Relaxed crystal structures

NaLaScSbO6 (Pc), relaxed in HSE06:
{"group": "Pc", "cell": {"a": 5.58, "b": 5.658, "c": 9.702, "beta": 125.06}, "sites": [["Na", "2a", 0, 0.2269, 0], ["La", "2a", 0.4851, 0.291, 0.4992], ["Sc", "2a", 0.7428, 0.2432, 0.2478], ["Sb", "2a", 0.2448, 0.246, 0.7491], ["O", "2a", 0.0081, 0.4606, 0.7874], ["O", "2a", 0.0893, 0.0356, 0.2918], ["O", "2a", 0.4146, 0.5244, 0.7078], ["O", "2a", 0.4856, 0.0478, 0.7058], ["O", "2a", 0.5617, 0.2715, 0.9916], ["O", "2a", 0.9191, 0.232, 0.5065]]}

La3YSc4O12 (Pm), relaxed in HSE06:
{"group": "Pm", "cell": {"a": 5.599, "b": 8.045, "c": 5.773, "beta": 90.1}, "sites": [["La", "1a", 0, 0, 0], ["La", "1a", 0.4742, 0, 0.4932], ["La", "1b", 0.4996, 0.5, 0.591], ["Y", "1b", 0.9689, 0.5, 0.1017], ["Sc", "2c", 0.4866, 0.2544, 0.043], ["Sc", "2c", 0.9905, 0.2534, 0.545], ["O", "1a", 0.5869, 0, 0.0734], ["O", "1a", 0.8897, 0, 0.5807], ["O", "1b", 0.0904, 0.5, 0.4874], ["O", "1b", 0.3591, 0.5, 0.0077], ["O", "2c", 0.1937, 0.195, 0.2483], ["O", "2c", 0.2932, 0.2003, 0.7411], ["O", "2c", 0.6975, 0.309, 0.3346], ["O", "2c", 0.7947, 0.315, 0.8492]]}

La3Sc2Ga3O12 (Ia-3d), relaxed in HSE06:
{"group": "Ia-3d", "cell": {"a": 12.849}, "sites": [["La", "24c", 0.125, 0, 0.25], ["Sc", "16a", 0, 0, 0], ["Ga", "24d", 0.375, 0, 0.25], ["O", "96h", 0.0314, 0.0528, 0.6526]]}

NaLaScSbO6 (P21), relaxed in HSE06:
{"group": "P2_1", "cell": {"a": 5.597, "b": 5.621, "c": 8.016, "beta": 89.99}, "sites": [["Na", "2a", 0.7523, 0.98, 0.5002], ["La", "2a", 0.7471, 0.0219, 0.0001], ["Sc", "2a", 0.7526, 0.4929, 0.7311], ["Sb", "2a", 0.2497, -0.0091, 0.744], ["O", "2a", 0.82, 0.4774, 0.0057], ["O", "2a", 0.673, 0.5133, 0.4891], ["O", "2a", 0.4662, 0.2595, 0.8032], ["O", "2a", 0.0532, 0.7014, 0.7277], ["O", "2a", 0.9638, 0.1901, 0.73], ["O", "2a", 0.5212, 0.7736, 0.8021]]}
